Relaxed structures from a DFT study of these cases:
- a 2-atom Pd cluster on Si(111), with one CH3 on each top Si atom
- a single Pd adatom on Si(111), with one CH3 on each top Si atom
- a 3-atom Pd cluster on Si(111), with one CH3 on each top Si atom
- a 4-atom Pd cluster on Si(111), with one CH3 on each top Si atom
- a 5-atom Pd cluster on Si(111), with one CH3 on each top Si atom
- a 6-atom Pd cluster on Si(111), with one CH3 on each top Si atom

They can include metastable forms and reference structures, such as a clean host or a free molecule. Learned potentials proposed many of the starting structures, and made any amorphous part.

A slab (C9H36Pd4Si54), relaxed in PBEsol with the first 27 atoms held:
103
Lattice="11.531 0 0 -5.7655 9.9861 0 0 0 29.4" pbc="T T F"
H 1.919 1.111 2
H 5.762 1.111 2
H 9.606 1.111 2
H -0.003 4.44 2
H 3.841 4.44 2
H 7.684 4.44 2
H -1.925 7.769 2
H 1.919 7.769 2
H 5.762 7.769 2
Si 1.919 1.111 3.496
Si 5.762 1.111 3.496
Si 9.606 1.111 3.496
Si -0.003 4.44 3.496
Si 3.841 4.44 3.496
Si 7.684 4.44 3.496
Si -1.925 7.769 3.496
Si 1.919 7.769 3.496
Si 5.762 7.769 3.496
Si 3.841 0.002 4.28
Si 7.684 0.002 4.28
Si 11.528 0.002 4.28
Si 1.919 3.33 4.28
Si 5.762 3.33 4.28
Si 9.606 3.33 4.28
Si -0.003 6.659 4.28
Si 3.841 6.659 4.28
Si 7.684 6.659 4.28
Si 3.842 0.044 6.629
Si 7.687 0.023 6.634
Si 11.496 0.03 6.617
Si 1.898 3.345 6.629
Si 5.745 3.351 6.637
Si 9.561 3.357 6.627
Si -0.005 6.679 6.612
Si 3.841 6.664 6.627
Si 7.663 6.68 6.617
Si 7.649 2.232 7.444
Si -0.042 2.258 7.392
Si 3.82 2.256 7.434
Si -1.935 5.582 7.376
Si 1.911 5.571 7.392
Si 5.758 5.569 7.434
Si -3.806 8.884 7.381
Si -0.005 8.905 7.367
Si 3.83 8.875 7.42
Pd -5.289 9.881 9.091
Si -1.89 5.4 9.7
Si 1.955 5.519 9.727
Si -3.626 8.208 9.665
Si 0.074 8.523 9.662
Si -0.069 2.243 9.75
Si 7.648 2.23 9.803
Si 3.807 2.305 9.792
Si 5.766 5.523 9.785
Si 3.895 8.87 9.789
Pd -1.813 9.894 10.407
Si 0.042 4.414 10.525
Si 7.713 4.434 10.549
Si 9.558 1.108 10.576
Si 3.836 4.475 10.574
Si 2.049 7.686 10.573
Si 5.781 7.687 10.635
Si 1.891 1.361 10.736
Si -1.689 7.443 10.718
Si 5.73 1.522 10.903
Pd 0.816 9.499 11.631
Pd -4.283 9.295 11.709
C -0.018 4.439 12.421
C 9.641 1.001 12.473
C 7.869 4.505 12.452
C 3.687 4.685 12.458
C 2.003 7.633 12.539
C -1.753 7.474 12.625
C 5.823 7.529 12.595
C 1.781 1.599 12.684
H -2.992 5.325 12.748
H 3.99 5.708 12.726
H 10.513 0.387 12.763
C 5.701 2.005 12.77
H 8.283 3.561 12.84
H -0.97 4.028 12.791
H 2.643 4.556 12.777
H 0.073 5.468 12.793
H 6.227 6.533 12.827
H 1.616 6.652 12.849
H 8.728 0.508 12.856
H 2.549 2.346 12.949
H 5.951 3.059 12.945
H 0.803 3.855 12.855
H 6.899 4.668 12.947
H 3.03 7.74 12.912
H -1.35 8.451 12.946
H 0.794 1.957 13.003
H 9.734 1.988 12.954
H 4.311 3.985 13.027
H -2.804 7.413 12.955
H 4.802 7.608 12.996
H -1.185 6.674 13.123
H 4.7 1.788 13.173
H 6.418 8.236 13.243
H 1.395 8.364 13.161
H 2.033 0.716 13.322
H 6.427 1.411 13.355

A slab (C9H36Pd4Si54), relaxed in rev-vdW-DF2 with the first 27 atoms held:
103
Lattice="11.531 0 0 -5.7655 9.9861 0 0 0 29.4" pbc="T T F"
H 1.919 1.111 2
H 5.762 1.111 2
H 9.606 1.111 2
H -0.003 4.44 2
H 3.841 4.44 2
H 7.684 4.44 2
H -1.925 7.769 2
H 1.919 7.769 2
H 5.762 7.769 2
Si 1.919 1.111 3.496
Si 5.762 1.111 3.496
Si 9.606 1.111 3.496
Si -0.003 4.44 3.496
Si 3.841 4.44 3.496
Si 7.684 4.44 3.496
Si -1.925 7.769 3.496
Si 1.919 7.769 3.496
Si 5.762 7.769 3.496
Si 3.841 0.002 4.28
Si 7.684 0.002 4.28
Si 11.528 0.002 4.28
Si 1.919 3.33 4.28
Si 5.762 3.33 4.28
Si 9.606 3.33 4.28
Si -0.003 6.659 4.28
Si 3.841 6.659 4.28
Si 7.684 6.659 4.28
Si 7.675 0.003 6.634
Si -1.92 3.333 6.616
Si 1.929 3.327 6.633
Si 5.757 3.324 6.633
Si -3.851 6.671 6.644
Si 0.003 6.663 6.639
Si 3.841 6.661 6.63
Si -5.76 9.983 6.643
Si -1.935 9.975 6.653
Si -0.003 2.226 7.4
Si 3.841 2.208 7.442
Si 7.695 2.229 7.398
Si -1.925 5.549 7.402
Si 1.927 5.546 7.421
Si 5.76 5.544 7.414
Si 3.834 8.884 7.41
Si -3.852 8.876 7.504
Si -0.007 8.878 7.456
Si -0.012 2.237 9.742
Si 7.713 2.244 9.741
Si 3.836 2.212 9.807
Si -1.918 5.543 9.75
Si 1.935 5.545 9.774
Si 5.761 5.537 9.762
Si 0.015 8.89 9.833
Si 3.83 8.886 9.757
Si -3.867 8.892 9.91
Si 5.808 1.148 10.55
Si 9.616 1.118 10.556
Si 1.885 1.159 10.614
Si 0.008 4.449 10.56
Si 3.85 4.428 10.588
Si 7.688 4.453 10.565
Si -1.91 7.748 10.575
Si 5.709 7.741 10.579
Si 1.938 7.753 10.586
C 6.037 1.233 12.441
C 9.675 1.139 12.467
C 1.688 1.356 12.502
C 3.862 4.344 12.503
C 0.055 4.488 12.474
C 7.628 4.464 12.476
C -1.896 7.356 12.482
C 5.429 7.629 12.46
C 1.979 7.692 12.501
H -1.47 6.354 12.608
H 6.85 0.516 12.714
H 4.44 7.214 12.681
H -3.016 7.432 12.692
H 10.539 0.571 12.835
H 0.734 1.819 12.781
H 6.356 2.216 12.802
H 9.772 2.166 12.844
H 4.415 3.456 12.842
H 6.616 4.222 12.827
H 0.318 5.489 12.839
H 8.775 0.703 12.918
H 5.022 1.007 12.928
H 2.494 1.997 12.944
H 8.324 3.733 12.913
H 0.812 3.794 12.856
H -0.911 4.205 12.917
H 2.84 4.264 12.896
H 7.88 5.453 12.88
H 2.435 6.761 12.871
H 0.945 7.739 12.913
H -1.203 8.255 12.85
H 2.547 8.537 12.918
H 5.41 8.653 12.928
H 1.589 0.285 12.969
H 4.332 5.226 12.958
H 6.164 6.93 12.958
Pd 3.273 0.313 13.829
Pd -4.382 8.399 13.852
Pd -0.072 9.368 13.961
Pd -1.937 7.639 14.633

A slab (C9H36Pd4Si54, net moment 2 μB), relaxed in PBEsol with the first 27 atoms held:
103
Lattice="11.531 0 0 -5.7655 9.9861 0 0 0 29.4" pbc="T T F"
H 1.919 1.111 2
H 5.762 1.111 2
H 9.606 1.111 2
H -0.003 4.44 2
H 3.841 4.44 2
H 7.684 4.44 2
H -1.925 7.769 2
H 1.919 7.769 2
H 5.762 7.769 2
Si 1.919 1.111 3.496
Si 5.762 1.111 3.496
Si 9.606 1.111 3.496
Si -0.003 4.44 3.496
Si 3.841 4.44 3.496
Si 7.684 4.44 3.496
Si -1.925 7.769 3.496
Si 1.919 7.769 3.496
Si 5.762 7.769 3.496
Si 3.841 0.002 4.28
Si 7.684 0.002 4.28
Si 11.528 0.002 4.28
Si 1.919 3.33 4.28
Si 5.762 3.33 4.28
Si 9.606 3.33 4.28
Si -0.003 6.659 4.28
Si 3.841 6.659 4.28
Si 7.684 6.659 4.28
Si 3.842 0.002 6.624
Si 7.687 0 6.62
Si 11.524 0 6.62
Si -1.926 3.339 6.631
Si 1.918 3.328 6.624
Si 5.761 3.332 6.624
Si -3.839 6.655 6.631
Si -0.01 6.654 6.631
Si 3.841 6.664 6.62
Si -0.006 2.217 7.397
Si 3.841 2.221 7.405
Si 7.684 2.218 7.395
Si 1.922 5.551 7.393
Si 5.761 5.554 7.397
Si -3.849 8.88 7.394
Si 0.001 8.877 7.398
Si 3.84 8.879 7.409
Si -1.925 5.549 7.459
Si -0.005 2.209 9.741
Si 7.684 2.207 9.737
Si 1.932 5.557 9.735
Si 5.754 5.556 9.741
Si -3.858 8.884 9.736
Si 0.007 8.882 9.742
Si 3.841 2.221 9.752
Si -1.924 5.549 9.836
Si 3.841 8.878 9.758
Si 1.919 1.112 10.54
Si 5.762 1.111 10.541
Si 9.603 1.112 10.548
Si 0.032 4.423 10.528
Si 3.842 4.44 10.54
Si 7.653 4.419 10.53
Si -1.928 7.805 10.531
Si 1.92 7.766 10.547
Si 5.764 7.771 10.547
C 1.912 1.114 12.447
C 5.763 1.102 12.447
C 9.563 1.106 12.449
C 0.212 4.29 12.423
C 7.444 4.345 12.425
C 3.848 4.445 12.447
C 1.946 7.735 12.449
C 5.773 7.811 12.449
C -1.902 8.018 12.427
H 0.931 3.492 12.654
H 6.395 4.114 12.656
H -1.571 9.038 12.666
H 6.332 0.245 12.84
H 2.472 0.256 12.848
H 8.551 0.863 12.809
H 4.736 1.037 12.841
H 0.885 1.06 12.84
H 2.379 2.031 12.842
H 6.217 2.02 12.85
H 4.413 3.586 12.841
H 8.12 3.559 12.846
H -0.81 4.011 12.832
H 2.826 4.384 12.848
H 0.564 5.266 12.834
H 4.31 5.364 12.839
H 7.702 5.37 12.829
H 2.652 6.971 12.81
H -1.15 7.27 12.832
H -2.924 7.832 12.837
H 6.075 8.808 12.808
H 10.253 0.352 12.857
H 9.839 2.083 12.878
H 6.474 7.078 12.881
H 0.958 7.5 12.878
H 4.771 7.6 12.853
H 2.267 8.707 12.856
Pd -0.608 4.786 14.591
Pd 8.317 4.76 14.587
Pd -1.93 7.034 14.585
Pd -1.921 5.53 16.61

A slab (C9H36Pd4Si54, net moment 2 μB), relaxed in rev-vdW-DF2 with the first 27 atoms held:
103
Lattice="11.531 0 0 -5.7655 9.9861 0 0 0 29.4" pbc="T T F"
H 1.919 1.111 2
H 5.762 1.111 2
H 9.606 1.111 2
H -0.003 4.44 2
H 3.841 4.44 2
H 7.684 4.44 2
H -1.925 7.769 2
H 1.919 7.769 2
H 5.762 7.769 2
Si 1.919 1.111 3.496
Si 5.762 1.111 3.496
Si 9.606 1.111 3.496
Si -0.003 4.44 3.496
Si 3.841 4.44 3.496
Si 7.684 4.44 3.496
Si -1.925 7.769 3.496
Si 1.919 7.769 3.496
Si 5.762 7.769 3.496
Si 3.841 0.002 4.28
Si 7.684 0.002 4.28
Si 11.528 0.002 4.28
Si 1.919 3.33 4.28
Si 5.762 3.33 4.28
Si 9.606 3.33 4.28
Si -0.003 6.659 4.28
Si 3.841 6.659 4.28
Si 7.684 6.659 4.28
Si 3.842 0.003 6.636
Si 7.687 0 6.632
Si 11.525 0 6.632
Si -1.926 3.335 6.641
Si 1.919 3.328 6.636
Si 5.76 3.331 6.636
Si -3.842 6.657 6.641
Si -0.007 6.656 6.641
Si 3.841 6.663 6.632
Si -0.005 2.217 7.422
Si 3.84 2.221 7.431
Si 7.683 2.218 7.421
Si 1.922 5.55 7.419
Si 5.76 5.553 7.422
Si -3.849 8.88 7.42
Si 0 8.878 7.423
Si 3.84 8.879 7.434
Si -1.925 5.549 7.463
Si -0.004 2.21 9.775
Si 3.841 2.221 9.789
Si 7.683 2.208 9.774
Si -1.925 5.549 9.841
Si 1.93 5.555 9.771
Si 5.755 5.556 9.775
Si -3.857 8.885 9.774
Si 0.006 8.882 9.777
Si 3.84 8.879 9.793
Si 1.918 1.112 10.585
Si 5.761 1.11 10.585
Si 9.604 1.113 10.588
Si 0.023 4.427 10.56
Si 3.842 4.44 10.584
Si 7.661 4.425 10.563
Si -1.927 7.795 10.564
Si 1.919 7.766 10.588
Si 5.764 7.77 10.588
C 1.906 1.118 12.502
C 5.761 1.097 12.502
C 9.572 1.116 12.501
C 0.162 4.332 12.471
C 3.852 4.447 12.501
C 7.504 4.37 12.473
C 1.931 7.74 12.501
C 5.772 7.799 12.501
C -1.916 7.954 12.476
H 0.874 3.541 12.737
H 6.465 4.138 12.738
H -1.593 8.966 12.75
H 6.333 0.244 12.893
H 2.462 0.264 12.908
H 10.252 0.355 12.911
H 8.56 0.894 12.871
H 4.738 1.026 12.895
H 0.88 1.064 12.892
H 2.369 2.033 12.897
H 6.209 2.013 12.909
H 9.87 2.091 12.916
H 4.419 3.593 12.895
H 8.182 3.594 12.886
H -0.848 4.079 12.885
H 2.834 4.383 12.906
H 0.508 5.305 12.87
H 4.31 5.365 12.893
H 7.775 5.375 12.879
H 2.615 6.963 12.874
H 6.456 7.047 12.923
H -1.191 7.206 12.889
H 0.933 7.53 12.916
H 4.768 7.602 12.903
H -2.933 7.762 12.872
H 2.268 8.705 12.908
H 6.093 8.784 12.872
Pd -0.603 4.752 14.826
Pd 8.291 4.761 14.827
Pd -1.91 7.042 14.819
Pd -1.919 5.524 16.863

A slab (C9H36Pd5Si54, net moment 2 μB), relaxed in r2SCAN+rVV10 with the first 27 atoms held:
104
Lattice="11.531 0 0 -5.7655 9.9861 0 0 0 29.4" pbc="T T F"
H 1.919 1.111 2
H 5.762 1.111 2
H 9.606 1.111 2
H -0.003 4.44 2
H 3.841 4.44 2
H 7.684 4.44 2
H -1.925 7.769 2
H 1.919 7.769 2
H 5.762 7.769 2
Si 1.919 1.111 3.496
Si 5.762 1.111 3.496
Si 9.606 1.111 3.496
Si -0.003 4.44 3.496
Si 3.841 4.44 3.496
Si 7.684 4.44 3.496
Si -1.925 7.769 3.496
Si 1.919 7.769 3.496
Si 5.762 7.769 3.496
Si 3.841 0.002 4.28
Si 7.684 0.002 4.28
Si 11.528 0.002 4.28
Si 1.919 3.33 4.28
Si 5.762 3.33 4.28
Si 9.606 3.33 4.28
Si -0.003 6.659 4.28
Si 3.841 6.659 4.28
Si 7.684 6.659 4.28
Si 0.003 0.011 6.614
Si 7.699 0.007 6.636
Si -1.914 3.328 6.614
Si 1.92 3.329 6.621
Si 5.763 3.332 6.628
Si 7.668 6.649 6.625
Si -0.001 6.683 6.638
Si 3.843 6.657 6.628
Si -1.898 9.975 6.638
Si 0.003 2.224 7.413
Si 3.842 2.212 7.391
Si 7.694 2.23 7.398
Si -1.926 5.548 7.372
Si 5.751 5.541 7.445
Si 1.913 5.552 7.393
Si -3.844 8.877 7.369
Si 3.857 8.879 7.399
Si 0.036 8.896 7.503
Si 3.826 2.2 9.725
Si 7.683 2.214 9.736
Si -1.955 5.5 9.699
Si 1.894 5.546 9.729
Si -3.901 8.877 9.696
Si 3.839 8.878 9.738
Si -0.01 2.217 9.763
Si 5.73 5.532 9.812
Si -0.098 8.826 9.888
Si 1.915 1.092 10.529
Si 9.6 1.105 10.541
Si -0.022 4.445 10.532
Si 3.778 4.402 10.548
Si 7.681 4.422 10.548
Si -2.046 7.698 10.474
Si 5.753 7.776 10.548
Si 5.767 1.207 10.632
Si 2.019 7.717 10.647
Pd 0.636 9.222 12.018
H 5.707 3.066 12.326
H 3.633 6.734 12.322
C 1.94 1.063 12.429
C 9.643 1.117 12.439
C 5.763 1.981 12.387
C -0.051 4.493 12.433
C 2.715 7.315 12.389
C -2.178 7.619 12.367
C 3.59 4.289 12.453
C 7.81 4.468 12.459
C 5.893 7.863 12.457
H -3.079 7.116 12.709
H -1.295 7.057 12.737
H -4.685 8.298 12.748
H -2.194 8.664 12.741
H 1.14 0.437 12.824
H 10.515 0.576 12.807
H 2.888 0.674 12.811
H 1.804 2.063 12.838
H 9.712 2.136 12.823
H 3.565 3.251 12.771
H -1.025 4.19 12.817
H 2.658 4.75 12.767
H -2.947 5.162 12.776
H 0.154 5.5 12.808
H 8.75 0.647 12.87
H 6.755 1.777 12.874
H 8.063 3.489 12.864
H 0.693 3.821 12.86
H 6.873 4.782 12.924
H 5.829 6.872 12.912
H 3.024 8.278 12.879
H 5.109 8.476 12.897
H 4.905 1.64 12.991
H 4.4 4.781 12.997
H 2.001 6.733 12.997
Pd -0.851 8.363 14.27
Pd 6.219 0.712 14.379
Pd 1.823 8.322 14.382
Pd 0.412 9.092 16.313

A slab (C9H36Pd5Si54), relaxed in r2SCAN+rVV10 with the first 27 atoms held:
104
Lattice="11.531 0 0 -5.7655 9.9861 0 0 0 29.4" pbc="T T F"
H 1.919 1.111 2
H 5.762 1.111 2
H 9.606 1.111 2
H -0.003 4.44 2
H 3.841 4.44 2
H 7.684 4.44 2
H -1.925 7.769 2
H 1.919 7.769 2
H 5.762 7.769 2
Si 1.919 1.111 3.496
Si 5.762 1.111 3.496
Si 9.606 1.111 3.496
Si -0.003 4.44 3.496
Si 3.841 4.44 3.496
Si 7.684 4.44 3.496
Si -1.925 7.769 3.496
Si 1.919 7.769 3.496
Si 5.762 7.769 3.496
Si 3.841 0.002 4.28
Si 7.684 0.002 4.28
Si 11.528 0.002 4.28
Si 1.919 3.33 4.28
Si 5.762 3.33 4.28
Si 9.606 3.33 4.28
Si -0.003 6.659 4.28
Si 3.841 6.659 4.28
Si 7.684 6.659 4.28
Si -1.887 3.356 6.599
Si 1.85 3.368 6.594
Si 0.008 6.627 6.595
Si 3.865 6.652 6.638
Si 7.671 6.666 6.639
Si 1.951 9.967 6.635
Si 5.769 9.977 6.631
Si 3.837 0.011 6.665
Si 5.756 3.337 6.661
Si -0.016 2.203 7.419
Si 7.767 2.235 7.366
Si 3.72 2.305 7.424
Si -1.922 5.566 7.378
Si 1.934 5.561 7.411
Si 0.022 8.803 7.391
Si -3.846 8.882 7.449
Si 3.863 8.862 7.445
Si 5.768 5.543 7.486
Pd 5.699 1.187 8.339
Si 7.808 2.258 9.7
Si -1.895 5.549 9.703
Si 0.075 8.71 9.727
Si -0.093 2.195 9.764
Si 3.416 2.499 9.752
Si 1.909 5.541 9.755
Si 3.905 8.829 9.8
Si -3.796 8.901 9.804
Si 5.808 5.571 9.86
Pd 3.969 0.218 10.324
Si -0.011 4.418 10.532
Si 9.564 1.036 10.625
Pd 5.556 2.981 10.633
Si 7.776 4.435 10.58
Si -1.888 7.699 10.613
Si 1.988 7.748 10.611
Si 5.845 7.792 10.623
Si 1.759 1.166 10.742
Si 3.818 4.638 10.79
Pd 6.679 0.611 10.988
C 0.006 4.421 12.434
C 9.656 1.064 12.525
C 7.996 4.471 12.47
C -1.968 7.562 12.524
C 1.973 7.726 12.515
C 5.799 7.77 12.523
C 1.673 1.221 12.64
C 3.561 4.711 12.672
Si 5.687 1.822 12.765
H -0.669 3.664 12.833
H 1.007 4.205 12.802
H -2.517 4.734 12.75
H -0.295 5.39 12.834
H 9.005 0.298 12.948
H 10.672 0.893 12.878
H 9.321 2.029 12.906
H 7.777 3.488 12.882
H 7.308 5.18 12.934
H -2.511 6.684 12.867
H 1.346 6.917 12.895
H 5.13 6.982 12.874
H 2.978 7.605 12.922
H 6.789 7.579 12.938
H 1.557 8.667 12.888
H 5.435 8.717 12.923
Pd -0.857 9.747 12.904
H 1.298 0.272 13.028
H 2.69 1.341 13.029
H 1.039 2.023 13.017
H 3.183 3.744 13.011
H 2.871 5.485 12.994
H -0.965 7.494 12.98
H -2.52 8.421 12.955
H 4.521 4.869 13.162
C 5.775 2.75 14.416
H 6.005 3.813 14.376
H 4.831 2.605 14.95
H 6.552 2.249 15.005

A slab (C9H36Pd5Si54, net moment 1 μB), relaxed in PBEsol with the first 27 atoms held:
104
Lattice="11.531 0 0 -5.7655 9.9861 0 0 0 29.4" pbc="T T F"
H 1.919 1.111 2
H 5.762 1.111 2
H 9.606 1.111 2
H -0.003 4.44 2
H 3.841 4.44 2
H 7.684 4.44 2
H -1.925 7.769 2
H 1.919 7.769 2
H 5.762 7.769 2
Si 1.919 1.111 3.496
Si 5.762 1.111 3.496
Si 9.606 1.111 3.496
Si -0.003 4.44 3.496
Si 3.841 4.44 3.496
Si 7.684 4.44 3.496
Si -1.925 7.769 3.496
Si 1.919 7.769 3.496
Si 5.762 7.769 3.496
Si 3.841 0.002 4.28
Si 7.684 0.002 4.28
Si 11.528 0.002 4.28
Si 1.919 3.33 4.28
Si 5.762 3.33 4.28
Si 9.606 3.33 4.28
Si -0.003 6.659 4.28
Si 3.841 6.659 4.28
Si 7.684 6.659 4.28
Si -0.002 0.012 6.613
Si 7.699 0.009 6.635
Si -1.915 3.325 6.613
Si 1.918 3.33 6.624
Si 5.761 3.33 6.628
Si 7.661 6.645 6.623
Si -0.006 6.682 6.633
Si 3.841 6.657 6.628
Si -1.906 9.973 6.633
Si 0.003 2.223 7.415
Si 3.843 2.207 7.394
Si 7.692 2.23 7.399
Si -1.929 5.547 7.363
Si 5.745 5.538 7.449
Si 1.909 5.558 7.394
Si -3.85 8.875 7.363
Si 3.854 8.879 7.4
Si 0.032 8.897 7.497
Si 3.824 2.174 9.728
Si 7.688 2.21 9.737
Si -1.965 5.485 9.687
Si 1.872 5.559 9.728
Si -3.92 8.873 9.686
Si 3.834 8.886 9.739
Si -0.01 2.216 9.763
Si 5.72 5.524 9.816
Si -0.145 8.796 9.867
Si 1.908 1.082 10.537
Si -0.031 4.444 10.535
Si 3.765 4.395 10.544
Si 7.675 4.417 10.549
Si -2.083 7.675 10.48
Si 5.74 7.771 10.549
Si 9.603 1.109 10.552
Si 5.792 1.235 10.697
Si 2.045 7.731 10.703
Pd 0.607 9.228 11.966
H 5.681 3.173 12.314
H 3.677 6.673 12.318
C 1.925 1.041 12.435
C 9.628 1.121 12.447
C 5.775 2.081 12.405
C 3.548 4.272 12.441
C -0.053 4.486 12.434
C 2.774 7.294 12.409
C -2.219 7.594 12.368
C 7.842 4.486 12.451
C 5.894 7.875 12.451
H 3.499 3.219 12.744
H 2.607 4.75 12.739
H -2.89 5.18 12.739
H -1.323 7.024 12.743
H -3.134 7.083 12.694
H -4.651 8.267 12.731
H -2.241 8.66 12.743
H 1.127 0.391 12.82
H 10.519 0.598 12.828
H 2.888 0.665 12.828
H 9.671 2.152 12.83
H -1.027 4.152 12.822
H 0.132 5.505 12.819
H 8.727 0.628 12.868
H 6.791 1.933 12.902
H 1.759 2.045 12.853
H 8.093 3.501 12.868
H 0.716 3.822 12.854
H 6.913 4.822 12.938
H 5.775 6.89 12.929
H 3.146 8.25 12.909
H 5.137 8.544 12.883
H 4.905 1.75 13.049
H 4.358 4.747 13.016
H 2.057 6.7 13.054
Pd 6.107 0.672 14.161
Pd -0.954 8.343 14.207
Pd 1.705 8.278 14.156
Pd 0.365 9.09 16.173

A slab (C9H36Pd5Si54, net moment 1.5 μB), relaxed in rev-vdW-DF2 with the first 27 atoms held:
104
Lattice="11.531 0 0 -5.7655 9.9861 0 0 0 29.4" pbc="T T F"
H 1.919 1.111 2
H 5.762 1.111 2
H 9.606 1.111 2
H -0.003 4.44 2
H 3.841 4.44 2
H 7.684 4.44 2
H -1.925 7.769 2
H 1.919 7.769 2
H 5.762 7.769 2
Si 1.919 1.111 3.496
Si 5.762 1.111 3.496
Si 9.606 1.111 3.496
Si -0.003 4.44 3.496
Si 3.841 4.44 3.496
Si 7.684 4.44 3.496
Si -1.925 7.769 3.496
Si 1.919 7.769 3.496
Si 5.762 7.769 3.496
Si 3.841 0.002 4.28
Si 7.684 0.002 4.28
Si 11.528 0.002 4.28
Si 1.919 3.33 4.28
Si 5.762 3.33 4.28
Si 9.606 3.33 4.28
Si -0.003 6.659 4.28
Si 3.841 6.659 4.28
Si 7.684 6.659 4.28
Si 0.001 0.012 6.623
Si 7.699 0.009 6.646
Si -1.914 3.328 6.623
Si 1.92 3.331 6.631
Si 5.763 3.332 6.638
Si 7.664 6.647 6.634
Si -0.003 6.685 6.647
Si 3.843 6.658 6.638
Si -1.901 9.974 6.647
Si 0.004 2.225 7.431
Si 3.843 2.211 7.412
Si 7.694 2.231 7.42
Si -1.927 5.549 7.388
Si 1.912 5.556 7.413
Si -3.847 8.877 7.387
Si 3.856 8.88 7.421
Si 5.748 5.541 7.469
Si 0.037 8.899 7.529
Si -1.96 5.496 9.722
Si -3.91 8.875 9.72
Si -0.009 2.218 9.787
Si 3.825 2.188 9.753
Si 7.686 2.213 9.768
Si 5.723 5.527 9.845
Si 1.882 5.552 9.755
Si 3.836 8.883 9.769
Si -0.111 8.818 9.925
Si -2.058 7.692 10.514
Si 1.912 1.089 10.566
Si 9.606 1.111 10.581
Si -0.027 4.446 10.567
Si 3.769 4.397 10.583
Si 7.679 4.423 10.587
Si 5.748 7.774 10.587
Si 5.78 1.224 10.703
Si 2.032 7.723 10.711
Pd 0.625 9.229 12.071
C 5.763 2.046 12.435
H 5.695 3.136 12.354
H 3.658 6.691 12.356
C 2.743 7.288 12.438
C -2.202 7.612 12.411
C 1.935 1.053 12.475
C 9.658 1.133 12.485
C 3.563 4.275 12.494
C -0.055 4.491 12.477
C 7.822 4.484 12.505
C 5.887 7.865 12.504
H -3.109 7.099 12.743
H 3.523 3.227 12.804
H 2.625 4.745 12.804
H -2.912 5.169 12.811
H -1.312 7.05 12.792
H -4.674 8.277 12.798
H -2.229 8.664 12.79
H 1.15 0.396 12.868
H 8.771 0.64 12.924
H 10.554 0.615 12.855
H 2.902 0.689 12.859
H 6.765 1.863 12.933
H 1.763 2.054 12.891
H 9.702 2.164 12.865
H 8.059 3.498 12.922
H 0.706 3.824 12.903
H -1.029 4.167 12.864
H 0.136 5.507 12.857
H 3.079 8.247 12.941
H 5.113 8.509 12.938
H 6.889 4.826 12.975
H 5.791 6.872 12.968
H 4.9 1.708 13.052
H 4.377 4.758 13.055
H 2.022 6.702 13.052
Pd -0.881 8.364 14.322
Pd 6.213 0.733 14.379
Pd 1.823 8.331 14.381
Pd 0.422 9.114 16.358

A slab (C9H36Pd6Si54, net moment 2 μB), relaxed in r2SCAN+rVV10 with the first 27 atoms held:
105
Lattice="11.531 0 0 -5.7655 9.9861 0 0 0 29.4" pbc="T T F"
H 1.919 1.111 2
H 5.762 1.111 2
H 9.606 1.111 2
H -0.003 4.44 2
H 3.841 4.44 2
H 7.684 4.44 2
H -1.925 7.769 2
H 1.919 7.769 2
H 5.762 7.769 2
Si 1.919 1.111 3.496
Si 5.762 1.111 3.496
Si 9.606 1.111 3.496
Si -0.003 4.44 3.496
Si 3.841 4.44 3.496
Si 7.684 4.44 3.496
Si -1.925 7.769 3.496
Si 1.919 7.769 3.496
Si 5.762 7.769 3.496
Si 3.841 0.002 4.28
Si 7.684 0.002 4.28
Si 11.528 0.002 4.28
Si 1.919 3.33 4.28
Si 5.762 3.33 4.28
Si 9.606 3.33 4.28
Si -0.003 6.659 4.28
Si 3.841 6.659 4.28
Si 7.684 6.659 4.28
Si 0.006 0.019 6.634
Si 7.674 0.01 6.632
Si 1.911 3.318 6.633
Si 5.772 3.31 6.632
Si -3.833 6.659 6.631
Si -0.025 6.659 6.63
Si 3.841 6.67 6.586
Si -1.928 9.985 6.62
Si 9.607 3.331 6.663
Si 1.928 5.561 7.333
Si 5.749 5.55 7.331
Si 3.84 2.209 7.409
Si -3.842 8.88 7.416
Si -0.015 8.879 7.413
Si 3.843 8.881 7.361
Si -0.007 2.224 7.481
Si 7.693 2.213 7.473
Si -1.93 5.548 7.48
Si 1.973 5.589 9.646
Si 5.699 5.573 9.644
Si 3.842 8.836 9.687
Si 3.841 2.197 9.755
Si 7.655 2.181 9.846
Si -3.841 8.885 9.767
Si -0.023 8.886 9.763
Si 0.044 2.202 9.86
Si -1.933 5.598 9.858
Si 3.829 4.424 10.492
Si 1.909 7.783 10.506
Si 5.767 7.757 10.505
Si 1.947 1.094 10.613
Si 5.739 1.094 10.608
Si 0.142 4.535 10.58
Si 7.521 4.493 10.557
Si -1.935 7.8 10.619
Si 9.63 0.952 10.662
Pd -1.919 3.337 10.915
C 3.774 4.312 12.389
C 7.025 4.66 12.391
C 0.608 4.871 12.396
C 5.842 7.732 12.403
C 1.844 7.9 12.404
C 9.679 0.451 12.521
C 5.718 1.05 12.515
C 1.969 1.07 12.52
H 6.09 5.186 12.539
H 1.507 5.469 12.504
C -1.973 7.835 12.536
H 2.913 3.715 12.687
H 6.755 7.242 12.739
H 1.78 8.947 12.695
H 3.878 9.363 12.661
H 6.901 3.62 12.794
H 4.658 3.808 12.769
H 0.959 7.403 12.795
H 5.854 8.745 12.797
H 1.546 0.141 12.903
H 5.271 0.126 12.885
H 6.729 1.12 12.925
H 2.981 1.164 12.915
H 1.368 1.887 12.932
H 5.151 1.883 12.93
H 7.833 5.23 12.903
H 3.703 5.282 12.885
H -0.202 5.44 12.918
H -2.666 7.033 12.886
H 4.997 7.207 12.853
H 2.715 7.462 12.897
H -0.971 7.669 12.947
H -2.351 8.779 12.927
H 8.775 0.909 12.995
H 10.607 0.853 12.96
H 0.887 3.946 12.973
Pd -0.879 3.459 13.514
Pd -1.858 5.866 14.317
Pd 8.054 3.81 14.352
Pd 9.423 1.607 14.708
Pd -1.571 3.797 16.007
